Relaxed crystal structures

NiZr2O5 (P2/m), relaxed in r2SCAN+U:
{"group": "P2/m", "cell": {"a": 3.865, "b": 3.952, "c": 6.835, "beta": 93.25}, "sites": [["Ni", "1a", 0, 0, 0], ["Zr", "2n", 0.2681, 0.5, 0.7069], ["O", "1b", 0, 0.5, 0], ["O", "2m", 0.3341, 0, 0.7908], ["O", "2n", 0.2377, 0.5, 0.3938]]}

NiZr2O5 (Cmcm), relaxed in r2SCAN+U:
{"group": "Cmcm", "cell": {"a": 4.022, "b": 10.263, "c": 10.375}, "sites": [["Ni", "4c", 0, 0.1861, 0.25], ["Zr", "8f", 0, 0.1385, 0.57], ["O", "4c", 0, 0.7629, 0.25], ["O", "8f", 0, 0.049, 0.1143], ["O", "8f", 0, 0.3074, 0.0686]]}

NiZr2O5 (Pnma), relaxed in r2SCAN+U:
{"group": "Pnma", "cell": {"a": 10.368, "b": 3.338, "c": 11.751}, "sites": [["Zr", "4c", 0.1349, 0.25, 0.1771], ["Zr", "4c", 0.1408, 0.25, 0.5171], ["Ni", "4c", 0.1761, 0.25, 0.8436], ["O", "4c", 0.4577, 0.25, 0.0718], ["O", "4c", 0.2074, 0.25, 0.0142], ["O", "4c", 0.2286, 0.25, 0.6797], ["O", "4c", 0.4855, 0.25, 0.6702], ["O", "4c", 0.2052, 0.25, 0.3466]]}

Sc2SnO5 (Pnma), no spin, relaxed in r2SCAN+U:
{"group": "Pnma", "cell": {"a": 10.362, "b": 3.399, "c": 11.933}, "sites": [["Sc", "4c", 0.1437, 0.25, 0.1682], ["Sc", "4c", 0.1231, 0.25, 0.5267], ["Sn", "4c", 0.1745, 0.25, 0.8471], ["O", "4c", 0.4651, 0.25, 0.0786], ["O", "4c", 0.2106, 0.25, 0.0118], ["O", "4c", 0.2315, 0.25, 0.6849], ["O", "4c", 0.4858, 0.25, 0.6619], ["O", "4c", 0.2192, 0.25, 0.3473]]}

NiZr2O5 (P21/c), relaxed in r2SCAN+U:
{"group": "P2_1/c", "cell": {"a": 24.902, "b": 5.823, "c": 5.269, "beta": 92.48}, "sites": [["Ni", "4e", 0.0485, 0.128, 0.4369], ["Ni", "4e", 0.0493, 0.6194, 0.4184], ["Zr", "4e", 0.1505, 0.9327, 0.2815], ["Zr", "4e", 0.2486, 0.43, 0.3045], ["Zr", "4e", 0.3477, 0.9279, 0.3225], ["Zr", "4e", 0.4465, 0.4258, 0.3405], ["O", "4e", -0.0008, 0.1255, 0.7515], ["O", "4e", 0.0927, 0.1251, 0.1178], ["O", "4e", 0.1002, 0.6436, 0.0857], ["O", "4e", 0.2037, 0.1462, 0.4711], ["O", "4e", 0.194, 0.6433, 0.4619], ["O", "4e", 0.2933, 0.1424, 0.1408], ["O", "4e", 0.303, 0.6428, 0.1422], ["O", "4e", 0.4024, 0.1418, 0.5037], ["O", "4e", 0.3928, 0.6441, 0.5092], ["O", "4e", 0.4921, 0.1547, 0.1757]]}

ZrO2 (Pbcn), no spin, relaxed in r2SCAN+U:
{"group": "Pbcn", "cell": {"a": 4.993, "b": 5.718, "c": 5.229}, "sites": [["Zr", "4c", 0, 0.188, 0.25], ["O", "8d", 0.274, 0.3983, 0.4277]]}

NiZr2O5 (P21/c), relaxed in r2SCAN+U:
{"group": "P2_1/c", "cell": {"a": 25.347, "b": 5.381, "c": 5.24, "beta": 85.04}, "sites": [["Ni", "4e", 0.0514, 0.1216, 0.3897], ["Ni", "4e", 0.0484, 0.6191, 0.4127], ["Zr", "4e", 0.1557, 0.0368, 0.6693], ["Zr", "4e", 0.2456, 0.9568, 0.1257], ["Zr", "4e", 0.356, 0.0428, 0.7407], ["Zr", "4e", 0.4449, 0.9571, 0.193], ["O", "4e", 0.0017, 0.129, 0.7399], ["O", "4e", 0.1082, 0.3537, 0.5197], ["O", "4e", 0.091, 0.6309, 0.0731], ["O", "4e", 0.1919, 0.7485, 0.4078], ["O", "4e", 0.2089, 0.2303, 0.3935], ["O", "4e", 0.286, 0.6507, 0.2574], ["O", "4e", 0.3156, 0.3478, 0.6076], ["O", "4e", 0.3902, 0.7599, 0.4829], ["O", "4e", 0.4106, 0.2396, 0.4513], ["O", "4e", 0.4847, 0.65, 0.3246]]}

NiZr2O5 (P21/c), relaxed in r2SCAN+U:
{"group": "P2_1/c", "cell": {"a": 25.416, "b": 5.443, "c": 5.278, "beta": 93.57}, "sites": [["Ni", "4e", 0.0479, 0.1253, 0.4439], ["Ni", "4e", 0.0505, 0.6176, 0.4291], ["Zr", "4e", 0.151, 0.9413, 0.3193], ["Zr", "4e", 0.2595, 0.047, 0.0325], ["Zr", "4e", 0.347, 0.954, 0.5506], ["Zr", "4e", 0.4562, 0.0452, 0.2418], ["O", "4e", -0.0015, 0.1264, 0.7527], ["O", "4e", 0.0941, 0.1355, 0.1347], ["O", "4e", 0.1007, 0.6403, 0.1149], ["O", "4e", 0.1912, 0.646, 0.4993], ["O", "4e", 0.2175, 0.3426, 0.8673], ["O", "4e", 0.2932, 0.7607, 0.8028], ["O", "4e", 0.3131, 0.2386, 0.7821], ["O", "4e", 0.3868, 0.652, 0.713], ["O", "4e", 0.4164, 0.3478, 0.0794], ["O", "4e", 0.4898, 0.7613, 0.0107]]}

NiZr2O5 (Cmmm), relaxed in r2SCAN+U:
{"group": "Cmmm", "cell": {"a": 4.046, "b": 127.152, "c": 4.067}, "sites": [["Ni", "2b", 0.5, 0, 0], ["Ni", "2d", 0, 0, 0.5], ["Ni", "4i", 0, 0.0168, 0], ["Ni", "4j", 0, 0.5168, 0.5], ["Ni", "4i", 0, 0.5341, 0], ["Ni", "4j", 0, 0.0331, 0.5], ["Zr", "4i", 0, 0.0532, 0], ["Zr", "4j", 0, 0.0735, 0.5], ["Zr", "4j", 0, 0.5943, 0.5], ["Zr", "4i", 0, 0.615, 0], ["Zr", "4i", 0, 0.1359, 0], ["Zr", "4j", 0, 0.1566, 0.5], ["Zr", "4j", 0, 0.6774, 0.5], ["Zr", "4i", 0, 0.6981, 0], ["Zr", "4i", 0, 0.2189, 0], ["Zr", "4j", 0, 0.2396, 0.5], ["O", "2a", 0, 0, 0], ["O", "2c", 0.5, 0, 0.5], ["O", "4i", 0, 0.5167, 0], ["O", "4j", 0, 0.0168, 0.5], ["O", "4i", 0, 0.0349, 0], ["O", "4j", 0, 0.5327, 0.5], ["O", "4i", 0, 0.5501, 0], ["O", "4i", 0, 0.0698, 0], ["O", "4j", 0, 0.0566, 0.5], ["O", "4j", 0, 0.0904, 0.5], ["O", "4j", 0, 0.5775, 0.5], ["O", "4j", 0, 0.6112, 0.5], ["O", "4i", 0, 0.5982, 0], ["O", "4i", 0, 0.6319, 0], ["O", "4i", 0, 0.119, 0], ["O", "4i", 0, 0.1527, 0], ["O", "4j", 0, 0.1397, 0.5], ["O", "4j", 0, 0.1734, 0.5], ["O", "4j", 0, 0.6605, 0.5], ["O", "4j", 0, 0.6942, 0.5], ["O", "4i", 0, 0.6813, 0], ["O", "4i", 0, 0.715, 0], ["O", "4i", 0, 0.202, 0], ["O", "4i", 0, 0.2357, 0], ["O", "4j", 0, 0.2228, 0.5], ["O", "4j", 0, 0.2565, 0.5]]}

NiZr2O5 (P-1), relaxed in r2SCAN+U:
{"group": "P-1", "cell": {"a": 25.494, "b": 5.16, "c": 5.475, "alpha": 90.01, "beta": 84.52, "gamma": 92.01}, "sites": [["Ni", "2i", 0.045, 0.3239, 0.2301], ["Ni", "2i", 0.0535, 0.3506, 0.726], ["Ni", "2i", 0.0497, 0.8355, 0.4688], ["Ni", "2i", 0.0502, 0.8368, 0.9863], ["Zr", "2i", 0.1533, 0.973, 0.6631], ["Zr", "2i", 0.154, 0.4059, 0.1623], ["Zr", "2i", 0.2448, 0.9146, 0.1214], ["Zr", "2i", 0.2447, 0.4969, 0.6211], ["Zr", "2i", 0.3547, 0.017, 0.7383], ["Zr", "2i", 0.3547, 0.4326, 0.2384], ["Zr", "2i", 0.445, 0.9477, 0.192], ["Zr", "2i", 0.445, 0.5332, 0.692], ["O", "2i", -0.0028, -0.0091, 0.2513], ["O", "1c", 0, 0.5, 0], ["O", "1g", 0, 0.5, 0.5], ["O", "2i", 0.1025, 0.1772, 0.4524], ["O", "2i", 0.1027, 0.1746, 0.9545], ["O", "2i", 0.0932, 0.6426, 0.2086], ["O", "2i", 0.0953, 0.6962, 0.7075], ["O", "2i", 0.1916, 0.6998, 0.4137], ["O", "2i", 0.1916, 0.6936, 0.9147], ["O", "2i", 0.2068, 0.1966, 0.3739], ["O", "2i", 0.2068, 0.2012, 0.8729], ["O", "2i", 0.2887, 0.6547, 0.2918], ["O", "2i", 0.2887, 0.7719, 0.7918], ["O", "2i", 0.3108, 0.2746, 0.5683], ["O", "2i", 0.3108, 0.1599, 0.0683], ["O", "2i", 0.3903, 0.7353, 0.4913], ["O", "2i", 0.3903, 0.7266, 0.9913], ["O", "2i", 0.4094, 0.2295, 0.4396], ["O", "2i", 0.4094, 0.2391, 0.9396], ["O", "2i", 0.4883, 0.6864, 0.3595], ["O", "2i", 0.4883, 0.8095, 0.8595]]}

NiZr2O5 (P21/c), relaxed in r2SCAN+U:
{"group": "P2_1/c", "cell": {"a": 12.729, "b": 5.368, "c": 5.229, "beta": 95.62}, "sites": [["Ni", "4e", 0.0079, 0.1109, 0.731], ["Zr", "4e", 0.2101, 0.0352, 0.1067], ["Zr", "4e", 0.3897, 0.9583, 0.6424], ["O", "4e", 0.1177, 0.35, 0.9174], ["O", "4e", 0.08, 0.6428, 0.469], ["O", "4e", 0.2826, 0.7504, 0.8763], ["O", "4e", 0.3167, 0.2322, 0.8771], ["O", "4e", 0.4709, 0.6517, 0.8109]]}

NiZr2O5 (C2/c), relaxed in r2SCAN+U:
{"group": "C2/c", "cell": {"a": 11.683, "b": 5.15, "c": 5.529, "beta": 93.74}, "sites": [["Ni", "4c", 0.25, 0.25, 0], ["Zr", "8f", 0.0999, 0.2413, 0.553], ["O", "4e", 0, 0.0514, 0.25], ["O", "8f", 0.0872, 0.3904, 0.9106], ["O", "8f", 0.2205, 0.0875, 0.3255]]}
